Relaxed crystal structures

Au5Ge3F (P-62m), relaxed in r2SCAN:
{"group": "P-62m", "cell": {"a": 7.964, "c": 2.83}, "sites": [["Au", "2c", "1/3", "2/3", 0], ["Au", "3g", 0.3576, 0, 0.5], ["Ge", "3f", 0.7259, 0, 0], ["F", "1a", 0, 0, 0]]}

Au5Ge3F (P4/nmm), relaxed in r2SCAN:
{"group": "P4/nmm", "origin": 2, "cell": {"a": 4.443, "c": 17.721}, "sites": [["Au", "2a", 0.75, 0.25, 0], ["Au", "4f", 0.75, 0.25, 0.168], ["Au", "4f", 0.75, 0.25, 0.3357], ["Ge", "2c", 0.25, 0.25, 0.0835], ["Ge", "2c", 0.25, 0.25, 0.7491], ["Ge", "2c", 0.25, 0.25, 0.4043], ["F", "2c", 0.25, 0.25, 0.5031]]}

Au5Ge3F (P21/m), relaxed in r2SCAN:
{"group": "P2_1/m", "cell": {"a": 4.031, "b": 4.042, "c": 83.999, "beta": 90.45}, "sites": [["Ge", "2e", 0.0014, 0.25, 0.0084], ["Ge", "2e", 0.5041, 0.25, 0.0253], ["Ge", "2e", 0.5069, 0.75, 0.0421], ["Ge", "2e", 0.0096, 0.75, 0.0589], ["Ge", "2e", 0.0124, 0.25, 0.0757], ["Ge", "2e", 0.5152, 0.25, 0.0926], ["Ge", "2e", 0.5179, 0.75, 0.1094], ["Ge", "2e", 0.0207, 0.75, 0.1263], ["Ge", "2e", 0.0234, 0.25, 0.1431], ["Ge", "2e", 0.5262, 0.25, 0.1605], ["Au", "2e", 0.0296, 0.25, 0.1848], ["Au", "2e", 0.5284, 0.75, 0.1785], ["Au", "2e", 0.5333, 0.25, 0.2085], ["Au", "2e", 0.0333, 0.75, 0.209], ["Au", "2e", 0.0373, 0.25, 0.2342], ["Au", "2e", 0.5374, 0.75, 0.2343], ["Au", "2e", 0.5414, 0.25, 0.2598], ["Au", "2e", 0.0414, 0.75, 0.2597], ["Au", "2e", 0.0454, 0.25, 0.2853], ["Au", "2e", 0.5454, 0.75, 0.2853], ["Au", "2e", 0.5495, 0.25, 0.3109], ["Au", "2e", 0.0495, 0.75, 0.3108], ["Au", "2e", 0.0535, 0.25, 0.3364], ["Au", "2e", 0.5536, 0.75, 0.3365], ["Au", "2e", 0.5575, 0.25, 0.3618], ["Au", "2e", 0.0576, 0.75, 0.3622], ["Au", "2e", 0.0616, 0.25, 0.3875], ["Au", "2e", 0.5616, 0.75, 0.3874], ["Au", "2e", 0.5646, 0.25, 0.4212], ["Au", "2e", 0.0651, 0.75, 0.4102], ["Ge", "2e", 0.0675, 0.25, 0.4392], ["F", "2e", 0.0777, 0.25, 0.4598], ["F", "2e", 0.067, 0.75, 0.4418], ["Ge", "2e", 0.4608, 0.75, 0.4834], ["F", "2e", 0.4798, 0.25, 0.4925], ["F", "2e", 0.022, 0.75, 0.4878]]}

Au2Ge (Pmma), no spin, relaxed in r2SCAN:
{"group": "Pmma", "cell": {"a": 4.027, "b": 4.039, "c": 28.831}, "sites": [["Au", "2e", 0.25, 0, 0.0373], ["Au", "2e", 0.25, 0, 0.1849], ["Au", "2e", 0.25, 0, 0.7446], ["Au", "2e", 0.25, 0, 0.8885], ["Au", "2f", 0.25, 0.5, 0.1114], ["Au", "2f", 0.25, 0.5, 0.2739], ["Au", "2f", 0.25, 0.5, 0.8133], ["Au", "2f", 0.25, 0.5, 0.9629], ["Ge", "2e", 0.25, 0, 0.4263], ["Ge", "2e", 0.25, 0, 0.623], ["Ge", "2f", 0.25, 0.5, 0.4754], ["Ge", "2f", 0.25, 0.5, 0.6735]]}

Au5Ge3F (P1), relaxed in r2SCAN:
{"group": "P1", "cell": {"a": 4.051, "b": 4.052, "c": 82.684, "alpha": 91.17, "beta": 89.79, "gamma": 90.08}, "sites": [["Ge", "1a", 0.05, 0.02, 0.0307], ["F", "1a", 0.4782, 0.0412, 0.0371], ["F", "1a", 0.0085, 0.5955, 0.0386], ["Ge", "1a", 0.7316, 0.4804, 0.0636], ["F", "1a", 0.9764, 0.1066, 0.0559], ["F", "1a", 0.0685, 0.5955, 0.0763], ["Ge", "1a", 0.4613, 0.0583, 0.0934], ["F", "1a", 0.072, 0.1163, 0.1027], ["F", "1a", 0.5301, -0.3351, 0.102], ["F", "1a", 0.5754, 0.1847, 0.1256], ["Ge", "1a", 0.5708, 0.1522, 0.1463], ["F", "1a", 0.57, -0.3065, 0.1454], ["Ge", "1a", 0.0696, 0.2017, 0.1622], ["Ge", "1a", 0.0686, -0.2926, 0.179], ["Ge", "1a", 0.5673, -0.2916, 0.1961], ["Ge", "1a", 0.5661, 0.2155, 0.2131], ["Ge", "1a", 0.0648, 0.2231, 0.2301], ["Ge", "1a", 0.0636, -0.2698, 0.2472], ["Ge", "1a", 0.5623, -0.2628, 0.2642], ["Ge", "1a", 0.5611, 0.2443, 0.2813], ["Ge", "1a", 0.0598, 0.2514, 0.2983], ["Ge", "1a", 0.0585, -0.2415, 0.3154], ["Ge", "1a", 0.5573, -0.2345, 0.3324], ["Ge", "1a", 0.556, 0.2726, 0.3495], ["Ge", "1a", 0.0548, 0.2797, 0.3665], ["Ge", "1a", 0.0535, -0.2132, 0.3836], ["Ge", "1a", 0.5522, -0.2061, 0.4006], ["Ge", "1a", 0.551, 0.3009, 0.4177], ["Ge", "1a", 0.0497, 0.3081, 0.4347], ["Ge", "1a", 0.0484, -0.1849, 0.4518], ["Ge", "1a", 0.5471, -0.1777, 0.469], ["Ge", "1a", 0.5458, 0.3296, 0.4866], ["Au", "1a", 0.0444, 0.3375, 0.5048], ["Au", "1a", 0.5439, -0.16, 0.511], ["Au", "1a", 0.042, -0.1497, 0.5355], ["Au", "1a", 0.5421, 0.35, 0.5349], ["Au", "1a", 0.04, 0.361, 0.561], ["Au", "1a", 0.54, -0.139, 0.5609], ["Au", "1a", 0.038, -0.1282, 0.5867], ["Au", "1a", 0.538, 0.3718, 0.5867], ["Au", "1a", 0.036, 0.3826, 0.6125], ["Au", "1a", 0.536, -0.1174, 0.6125], ["Au", "1a", 0.0339, -0.1066, 0.6383], ["Au", "1a", 0.5339, 0.3934, 0.6384], ["Au", "1a", 0.0318, 0.4042, 0.6641], ["Au", "1a", 0.5318, -0.0958, 0.6642], ["Au", "1a", 0.0298, -0.0851, 0.6899], ["Au", "1a", 0.5297, 0.415, 0.69], ["Au", "1a", 0.0277, 0.4257, 0.7158], ["Au", "1a", 0.5277, -0.0742, 0.7158], ["Au", "1a", 0.0256, -0.0635, 0.7415], ["Au", "1a", 0.5256, 0.4365, 0.7416], ["Au", "1a", 0.0235, 0.4473, 0.7674], ["Au", "1a", 0.5235, -0.0528, 0.7674], ["Au", "1a", 0.0215, -0.042, 0.7932], ["Au", "1a", 0.5215, 0.458, 0.7932], ["Au", "1a", 0.0194, 0.4687, 0.819], ["Au", "1a", 0.5194, -0.0313, 0.819], ["Au", "1a", 0.0174, -0.0206, 0.8448], ["Au", "1a", 0.5174, 0.4795, 0.8448], ["Au", "1a", 0.0154, 0.4902, 0.8706], ["Au", "1a", 0.5153, -0.0098, 0.8706], ["Au", "1a", 0.0133, 0.001, 0.8965], ["Au", "1a", 0.5134, 0.5009, 0.8963], ["Au", "1a", 0.0114, 0.5116, 0.9223], ["Au", "1a", 0.5114, 0.0116, 0.9222], ["Au", "1a", 0.0095, 0.0222, 0.9483], ["Au", "1a", 0.5094, 0.5221, 0.9478], ["Au", "1a", 0.0073, 0.5321, 0.9739], ["Au", "1a", 0.508, 0.0327, 0.9739], ["Au", "1a", 0.0054, 0.0424, 0], ["Au", "1a", 0.505, 0.5429, -0.0012]]}

AuGe (P63/mmc), no spin, relaxed in r2SCAN:
{"group": "P6_3/mmc", "cell": {"a": 4.028, "c": 5.586}, "sites": [["Au", "2a", 0, 0, 0], ["Ge", "2c", "1/3", "2/3", 0.25]]}

Au5Ge3F (P1), relaxed in r2SCAN:
{"group": "P1", "cell": {"a": 5.789, "b": 4.067, "c": 59.202, "alpha": 88.75, "beta": 92.6, "gamma": 89.6}, "sites": [["Ge", "1a", 0.25, 0.5, 0.0184], ["Ge", "1a", 0.762, 0.0255, 0.0382], ["F", "1a", 0.7054, 0.4492, 0.0459], ["F", "1a", 0.3674, -0.0316, 0.0635], ["Ge", "1a", 0.0754, -0.0812, 0.0697], ["F", "1a", 0.1006, 0.4746, 0.0708], ["F", "1a", 0.0654, -0.0414, 0.0986], ["Ge", "1a", 0.3623, 0.6109, 0.1304], ["F", "1a", 1.0999, 0.5422, 0.1453], ["F", "1a", 0.3651, 0.0259, 0.1411], ["F", "1a", 0.4957, 0.5225, 0.1656], ["F", "1a", 0.8242, 0.0295, 0.1625], ["Ge", "1a", 0.2667, 0.5142, 0.1851], ["Ge", "1a", 0.5412, 0.5058, 0.2186], ["Ge", "1a", 0.7903, 0.0047, 0.2183], ["Ge", "1a", 0.0302, 1.0161, 0.1845], ["Ge", "1a", 0.306, 0.4935, 0.2523], ["Ge", "1a", 0.5736, 0.4839, 0.286], ["Ge", "1a", 0.8214, -0.0171, 0.2858], ["Ge", "1a", 0.0576, 0.9947, 0.2521], ["Ge", "1a", 0.337, 0.472, 0.3196], ["Ge", "1a", 0.6051, 0.4623, 0.3533], ["Ge", "1a", 0.8525, -0.0388, 0.3533], ["Ge", "1a", 0.0893, 0.9731, 0.3196], ["Ge", "1a", 0.1209, 0.9516, 0.387], ["Ge", "1a", 0.368, 0.4503, 0.387], ["Ge", "1a", 0.6374, 0.4409, 0.4207], ["Ge", "1a", -0.1172, 0.9394, 0.4207], ["Ge", "1a", 0.1553, 0.9308, 0.4541], ["Ge", "1a", 0.396, 0.4281, 0.4541], ["Ge", "1a", 0.6697, 0.4219, 0.4872], ["Ge", "1a", -0.0872, 0.9159, 0.4872], ["Au", "1a", 0.0674, 0.6776, 0.5238], ["Au", "1a", 0.5471, 0.6336, 0.5239], ["Au", "1a", -0.1816, 0.1481, 0.5482], ["Au", "1a", 0.3185, 0.1477, 0.5488], ["Au", "1a", 0.0792, 0.6385, 0.5736], ["Au", "1a", 0.5805, 0.6414, 0.5736], ["Au", "1a", -0.1585, 0.1321, 0.5987], ["Au", "1a", 0.3415, 0.1322, 0.5989], ["Au", "1a", 0.1028, 0.6254, 0.6238], ["Au", "1a", 0.6032, 0.623, 0.6238], ["Au", "1a", -0.1355, 0.1166, 0.6489], ["Au", "1a", 0.3645, 0.1164, 0.6489], ["Au", "1a", 0.1258, 0.6082, 0.674], ["Au", "1a", 0.6263, 0.6091, 0.674], ["Au", "1a", -0.1122, 0.1007, 0.6991], ["Au", "1a", 0.3874, 0.1008, 0.699], ["Au", "1a", 0.1493, 0.5935, 0.7241], ["Au", "1a", 0.649, 0.5922, 0.7241], ["Au", "1a", -0.0894, 0.085, 0.7492], ["Au", "1a", 0.4109, 0.0851, 0.7492], ["Au", "1a", 0.1724, 0.5765, 0.7742], ["Au", "1a", 0.6722, 0.578, 0.7743], ["Au", "1a", -0.0659, 0.0695, 0.7993], ["Au", "1a", 0.4338, 0.0693, 0.7994], ["Au", "1a", 0.1952, 0.5621, 0.8244], ["Au", "1a", 0.6957, 0.5611, 0.8244], ["Au", "1a", -0.0429, 0.0536, 0.8496], ["Au", "1a", 0.4571, 0.0537, 0.8496], ["Au", "1a", 0.219, 0.5455, 0.8745], ["Au", "1a", 0.7182, 0.5462, 0.8745], ["Au", "1a", -0.0203, 0.0381, 0.8997], ["Au", "1a", 0.4803, 0.0376, 0.8998], ["Au", "1a", 0.2398, 0.5301, 0.9245], ["Au", "1a", 0.7421, 0.5301, 0.9248], ["Au", "1a", -0.0013, 0.0227, 0.9504], ["Au", "1a", 0.5051, 0.0227, 0.9498], ["Au", "1a", 0.2632, 0.5154, 0.9737], ["Au", "1a", 0.7619, 0.5159, 0.9762], ["Au", "1a", 0.0024, 0.0121, 0.0025], ["Au", "1a", 0.5062, 0.0004, 0.0013]]}

Au5Ge3F (P1), relaxed in r2SCAN:
{"group": "P1", "cell": {"a": 4.509, "b": 4.517, "c": 18.258, "alpha": 81, "beta": 99.25, "gamma": 76.14}, "sites": [["Au", "1a", 0.5, 0, 0], ["Au", "1a", 0.0812, 0.6428, -0.0173], ["Ge", "1a", 0.0255, 0.1126, 0.0671], ["Au", "1a", 0.5801, 0.1428, 0.1564], ["Au", "1a", -0.0228, 0.5667, 0.1457], ["Ge", "1a", 0.441, 0.4336, 0.2634], ["Au", "1a", 0.356, -0.0459, 0.3472], ["Au", "1a", -0.1063, 0.6761, 0.2932], ["Ge", "1a", -0.1139, 0.9996, 0.42], ["Au", "1a", 0.5847, 0.7491, 0.5145], ["Au", "1a", 0.1681, 0.4119, 0.4514], ["Ge", "1a", 0.5126, 0.2043, 0.587], ["Au", "1a", 0.4392, -0.3061, 0.6644], ["Au", "1a", 0.0224, 0.3075, 0.6407], ["Ge", "1a", 0.6264, 0.4514, 0.7996], ["F", "1a", 0.6672, 0.0428, 0.8121], ["F", "1a", 0.0393, 0.4017, 0.8111], ["Ge", "1a", 0.5742, 0.5212, 0.9325]]}

Au2Ge (Imma), no spin, relaxed in r2SCAN:
{"group": "Imma", "cell": {"a": 4.034, "b": 4.037, "c": 57.553}, "sites": [["Au", "4e", 0, 0.25, 0.0186], ["Au", "4e", 0, 0.25, 0.0924], ["Au", "4e", 0, 0.25, 0.3722], ["Au", "4e", 0, 0.25, 0.4441], ["Au", "4e", 0, 0.25, 0.5186], ["Au", "4e", 0, 0.25, 0.5934], ["Au", "4e", 0, 0.25, 0.8632], ["Au", "4e", 0, 0.25, 0.9444], ["Ge", "4e", 0, 0.25, 0.2131], ["Ge", "4e", 0, 0.25, 0.3116], ["Ge", "4e", 0, 0.25, 0.6631], ["Ge", "4e", 0, 0.25, 0.7623]]}

Au5Ge3F (P1), relaxed in PBEsol:
{"group": "P1", "cell": {"a": 4.563, "b": 4.537, "c": 17.664, "alpha": 78.89, "beta": 98.27, "gamma": 73.36}, "sites": [["Au", "1a", 0.5, 0, 0], ["Au", "1a", 0.1259, 0.6018, 0.0113], ["Ge", "1a", 0.0559, 0.0574, 0.0867], ["Au", "1a", 0.5863, 0.1446, 0.1575], ["Au", "1a", 0.011, 0.4767, 0.1837], ["Ge", "1a", 0.5216, 0.6158, 0.2491], ["Au", "1a", 0.4274, 0.1341, 0.3408], ["Au", "1a", 0.0067, 0.8127, 0.3059], ["Ge", "1a", -0.0351, 1.0756, 0.4271], ["Au", "1a", 0.6205, 0.8069, 0.5079], ["Au", "1a", 0.2254, 0.463, 0.4674], ["Ge", "1a", 0.6621, 0.204, 0.6001], ["Au", "1a", 0.5133, -0.2752, 0.6646], ["Au", "1a", 0.1219, 0.3752, 0.6354], ["Ge", "1a", 0.6955, 0.4723, 0.8073], ["F", "1a", 0.7503, 0.0561, 0.8201], ["F", "1a", 0.1089, 0.4165, 0.8229], ["Ge", "1a", 0.6166, 0.5119, 0.9462]]}

Au5Ge3F (C2/m), relaxed in r2SCAN:
{"group": "C2/m", "cell": {"a": 12.368, "b": 3.805, "c": 29.141, "beta": 91.26}, "sites": [["Au", "4i", 0.0371, 0, 0.4018], ["Au", "4i", 0.065, 0, 0.9162], ["Au", "4i", 0.0743, 0, 0.1694], ["Au", "4i", 0.1029, 0, 0.2671], ["Au", "4i", 0.1148, 0, 0.772], ["Au", "4i", 0.2323, 0, 0.3496], ["Au", "4i", 0.2591, 0, 0.8653], ["Au", "4i", 0.274, 0, 0.9654], ["Au", "4i", 0.4069, 0, 0.1555], ["Au", "4i", 0.4426, 0, 0.6684], ["Ge", "4i", 0.1423, 0, 0.0838], ["Ge", "4i", 0.1688, 0, 0.6098], ["Ge", "4i", 0.3204, 0, 0.7802], ["Ge", "4i", 0.3784, 0, 0.287], ["Ge", "4i", 0.4062, 0, 0.5486], ["Ge", "4i", 0.4227, 0, 0.0271], ["F", "4i", 0.2506, 0, 0.5506], ["F", "4i", 0.3967, 0, 0.4878]]}
